Relaxed structures from a DFT study of the reaction MoOCl4* → MoCl4* + O* on Si-terminated tetragonal MoSi2(112) precovered with 19.4 Mo per nm²

They can include metastable forms and reference structures, such as a clean host or a free molecule. Learned potentials proposed many of the starting structures, and made any amorphous part.

A slab (Mo48Si60), relaxed in rev-vdW-DF2 with the first 48 atoms held:
108
Lattice="12.8556 0 0 -3.222 9.6417 0 0 0 27.5" pbc="T T F"
Si 3.178 3.18 6
Si 9.606 3.18 6
Si -0.039 6.394 6
Si 6.389 6.394 6
Si 3.172 9.608 6
Si 9.6 9.608 6
Si 5.609 2.397 6.673
Si 12.036 2.397 6.673
Si 2.392 5.611 6.673
Si 8.82 5.611 6.673
Si -0.825 8.825 6.673
Si 5.603 8.825 6.673
Mo 1.581 1.583 7.321
Mo 8.009 1.583 7.321
Mo 4.793 4.797 7.321
Mo 11.22 4.797 7.321
Mo 1.576 8.011 7.321
Mo 8.004 8.011 7.321
Si 3.982 0.769 7.968
Si 10.41 0.769 7.968
Si 0.765 3.983 7.968
Si 7.193 3.983 7.968
Si 3.977 7.197 7.968
Si 10.404 7.197 7.968
Si 3.196 3.199 8.641
Si 9.624 3.199 8.641
Si -0.02 6.413 8.641
Si 6.407 6.413 8.641
Si 3.191 9.627 8.641
Si 9.619 9.627 8.641
Mo 5.597 2.385 9.289
Mo 12.024 2.385 9.289
Mo 2.38 5.599 9.289
Mo 8.808 5.599 9.289
Mo -0.836 8.813 9.289
Mo 5.591 8.813 9.289
Si 1.57 1.571 9.937
Si 7.997 1.571 9.937
Si 4.781 4.785 9.937
Si 11.209 4.785 9.937
Si 1.564 7.999 9.937
Si 7.992 7.999 9.937
Si 4 0.787 10.609
Si 10.428 0.787 10.609
Si 0.784 4.001 10.609
Si 7.212 4.001 10.609
Si 3.995 7.215 10.609
Si 10.423 7.215 10.609
Mo 3.183 3.182 11.267
Mo 9.614 3.192 11.278
Mo -0.019 6.408 11.27
Mo 6.391 6.395 11.262
Mo 3.184 9.615 11.264
Mo 9.613 9.628 11.284
Si 5.603 2.377 11.923
Si 12.011 2.395 11.942
Si 2.377 5.579 11.932
Si 8.793 5.588 11.918
Si -0.831 8.816 11.93
Si 5.579 8.793 11.921
Si 4.809 4.787 12.546
Si 7.995 8.023 12.534
Si 1.586 1.605 12.576
Si 8.029 1.591 12.573
Si 11.209 4.829 12.572
Si 1.611 8.009 12.554
Mo 10.397 7.232 13.147
Mo 4.032 0.783 13.241
Mo 10.43 0.782 13.213
Mo 7.223 3.987 13.244
Mo 4.002 7.183 13.226
Mo 0.751 4.024 13.263
Si 3.219 3.144 13.91
Si 0.025 6.449 13.906
Si 3.229 9.621 13.897
Si 9.594 9.634 13.922
Si 9.616 3.221 14.014
Si 6.374 6.369 13.971
Si 8.818 5.688 14.564
Si 5.562 8.787 14.576
Si 5.632 2.289 14.699
Si -0.762 2.478 14.678
Si 2.4 5.499 14.716
Si -0.612 8.902 14.653
Mo 4.865 4.704 15.102
Mo 1.777 8.005 15.143
Mo 7.906 8.012 15.113
Mo 8.091 1.534 15.184
Mo 1.659 1.611 15.177
Mo -1.623 5.052 15.154
Mo -2.503 7.787 15.86
Mo 10.608 0.838 15.969
Mo 7.377 3.903 16.059
Mo 4.034 7.021 16.135
Mo 0.567 4.162 16.199
Mo 4.076 0.747 16.271
Mo 6.481 0.172 16.62
Mo 10.279 3.245 16.595
Mo 3.004 3.603 16.597
Mo -0.232 7.084 16.573
Mo 6.526 6.265 16.841
Mo 8.913 5.988 17.088
Mo 5.707 8.79 17.079
Mo -0.15 1.866 17.205
Mo 5.308 2.879 17.16
Mo 1.597 0.062 17.285
Mo 1.91 6.166 17.271
Mo 8.454 8.628 17.578
